Relaxed structures from a DFT study of a free-standing (101) film of 8 cation layers cut from tetragonal (P42/nmc) Hf0.5Zr0.5O2; indexed on a 3.6 × 3.6 × 5.2 Å cell, Hf and Zr in alternate planes, with 4 × (O replaced by 2 F) on each face per 45 Å² cell

They can include metastable forms, forms that only their symmetry keeps from distorting, and reference structures, such as a clean host or a free molecule. Many lattices were held, and may come from another functional. Learned potentials proposed many of the starting structures, and made any amorphous part.

A film (16 F, 16 Hf, 56 O and 16 Zr atoms), relaxed in r2SCAN+rVV10:
104
Lattice="7.1594 0 0 3.5797 6.2971 0 0 0 40.1" pbc="T T F"
F 5.473 1.379 7.016
F 7.925 4.186 7.801
F 3.115 2.836 8.246
F 7.764 1.472 8.378
O 3.68 0.303 8.788
Zr 5.495 1.369 8.881
O 5.643 3.437 8.89
F 9.904 5.646 8.876
Hf 7.168 4.653 9.481
Zr 2.176 1.36 9.657
Hf 3.899 4.154 9.657
F 8.814 3.45 10.113
O 5.338 5.665 10.14
O 4.001 2.247 10.465
F 6.906 1.337 10.612
F 8.302 5.822 10.915
O 6.599 3.868 11.504
O 3.543 4.532 11.62
O 2.006 1.394 11.818
Zr 5.491 5.465 12.43
Hf 7.322 2.286 12.581
Hf 3.667 2.583 12.625
O 5.365 1.478 12.7
Zr 9.179 5.7 12.833
O 0.305 0.226 13.338
O 8.932 3.635 13.255
O 7.159 5.822 13.446
O 4.876 3.921 13.687
O 3.16 1.925 14.509
O 7.1 2.456 14.607
O 9.172 5.742 14.952
Zr 9.038 3.476 15.441
O 5.376 5.818 15.483
Hf 3.721 0.275 15.593
Hf 7.253 0.595 15.609
Zr 5.497 3.695 15.694
O 5.315 1.671 16.333
O 3.569 3.974 16.328
O 7.374 4.454 16.264
O 1.485 1.838 16.591
O 6.883 0.052 17.53
O 3.516 0.312 17.667
O 5.459 3.923 17.909
O 9.031 3.814 18.258
Zr 5.44 1.473 18.467
Zr 1.902 1.664 18.629
Hf 3.675 4.667 18.597
Hf 7.267 4.681 18.568
O 7.156 2.341 18.939
O 3.757 2.437 19.231
O 8.835 5.999 19.515
O 5.163 6.078 19.474
O 6.883 4.388 20.541
O 3.523 4.563 20.75
O 1.795 2.139 20.852
O 5.556 1.814 20.985
Hf 3.728 2.596 21.456
Zr 5.442 5.727 21.488
Zr 9.091 5.971 21.564
O 3.587 0.439 21.708
Hf 7.233 2.744 21.698
O 7.354 0.494 22.22
O 5.324 3.872 22.507
O 8.568 4.24 22.584
O 3.193 2.367 23.449
O 5.369 0.358 23.775
O 7.126 2.582 23.848
O 5.615 6.094 23.872
Hf 7.329 0.57 24.418
Zr 9.056 3.677 24.484
Zr 5.549 4 24.558
O 3.593 4.765 24.558
Hf 3.661 0.793 24.689
O 7.415 4.882 25.194
O 1.763 1.784 25.507
O 4.853 2.354 25.61
O 6.693 0.343 26.408
O 5.37 4.749 26.71
O 9.28 4.064 26.793
O 3.573 0.617 26.876
O 7.158 2.819 27.347
Hf 7.411 4.882 27.282
Zr 5.478 1.703 27.473
Zr 1.96 1.974 27.54
Hf 3.698 5.104 27.716
O 3.806 2.915 28.336
O 8.935 6.025 28.498
O 1.18 0.416 28.625
F 6.534 4.785 29.168
F 8.616 2.98 29.488
O 5.828 2.045 29.662
F 3.444 0.883 29.974
O 3.57 4.893 29.996
Zr 5.713 0.126 30.468
Hf 4.018 2.92 30.455
Zr 5.409 5.929 30.675
Hf 7.321 2.921 31.213
F 8.079 4.928 31.237
O 7.445 0.857 31.253
O 5.517 3.967 31.327
F 2.407 2.819 31.674
F 4.87 1.473 31.862
F 2.57 0.119 32.354
F 7.323 2.914 33.084

A film (16 F, 16 Hf, 56 O and 16 Zr atoms), relaxed in r2SCAN+rVV10:
104
Lattice="7.1594 0 0 3.5797 6.2971 0 0 0 39.7" pbc="T T F"
F 5.62 1.54 7
F 7.441 3.698 7.619
F 9.477 5.51 8.032
F 3.087 1.85 8.065
F 4.571 6.2 8.191
Zr 5.158 1.186 8.778
F 7.157 5.988 8.85
O 4.944 3.363 9.049
Hf 6.788 4.019 9.385
Zr 1.781 1.262 9.52
Hf 3.525 4.783 9.506
O 7.01 1.918 9.6
F 9.044 3.448 9.616
F 3.709 1.571 10.435
O 5.227 5.677 10.397
O 9.308 6.024 10.41
O 7.117 4.149 11.441
O 3.564 4.165 11.542
O 1.702 1.628 11.739
O 5.395 1.568 12.232
Zr 9 5.656 12.381
Hf 3.548 2.373 12.539
Zr 5.358 5.506 12.475
Hf 7.162 2.43 12.605
O 3.534 0.086 13.011
O 0.061 0.092 13.11
O 5.382 3.735 13.436
O 8.907 3.721 13.369
O 3.517 2.235 14.573
O 7.162 2.25 14.62
O 5.374 5.879 14.925
O 8.979 5.869 14.873
Zr 8.966 3.582 15.435
Hf 3.609 0.365 15.484
Hf 7.174 0.391 15.518
Zr 5.413 3.563 15.489
O 7.184 4.441 15.976
O 3.612 4.4 16.103
O 1.721 1.725 16.39
O 5.338 1.68 16.37
O 3.485 0.19 17.515
O 7.103 0.234 17.595
O 5.478 3.843 17.839
O 8.931 3.959 17.85
Zr 1.849 1.506 18.401
Zr 5.434 1.595 18.444
Hf 3.652 4.609 18.402
Hf 7.201 4.727 18.543
O 3.605 2.441 18.747
O 7.253 2.413 19.106
O 5.336 5.923 19.37
O 8.722 6.106 19.428
O 3.319 4.399 20.421
O 5.349 2.157 20.746
O 7.107 4.543 20.658
O 1.982 1.813 20.793
Hf 7.288 2.567 21.32
Zr 9.028 5.716 21.395
Zr 5.508 5.951 21.439
O 7.178 0.439 21.586
Hf 3.642 2.749 21.589
O 3.756 0.483 22.105
O 8.908 3.844 22.389
O 4.979 4.242 22.477
O 6.776 2.363 23.334
O 1.783 0.342 23.665
O 3.551 2.572 23.734
O 9.191 6.088 23.752
Hf 3.741 0.565 24.309
Zr 5.471 3.665 24.373
Zr 9.123 3.986 24.437
O 7.175 4.754 24.475
Hf 7.237 0.788 24.579
O 3.818 4.86 25.086
O 5.345 1.786 25.404
O 8.466 2.333 25.486
O 3.113 0.355 26.291
O 8.966 4.696 26.611
O 5.658 4.07 26.666
O 7.156 0.603 26.753
Hf 3.806 4.879 27.174
Zr 1.892 1.709 27.368
O 3.618 2.801 27.391
Zr 5.572 1.995 27.458
Hf 7.256 5.066 27.568
O 7.373 2.908 28.12
O 4.806 0.35 28.446
O 5.363 6.018 28.372
F 2.984 4.643 29.143
O 2.136 2.085 29.571
F 7.091 0.761 29.742
O 5.347 2.634 29.744
O 7.174 4.87 29.778
Zr 2.016 0.079 30.366
Hf 7.32 2.857 30.363
Zr 8.878 6.045 30.409
Hf 3.674 2.885 30.829
O 3.727 0.806 31.084
F 4.42 4.895 31.131
F 9.036 4.062 31.259
F 1.19 1.497 31.711
F 6.08 0.367 32.038
F 6.522 3.48 31.992
F 3.793 2.862 32.7
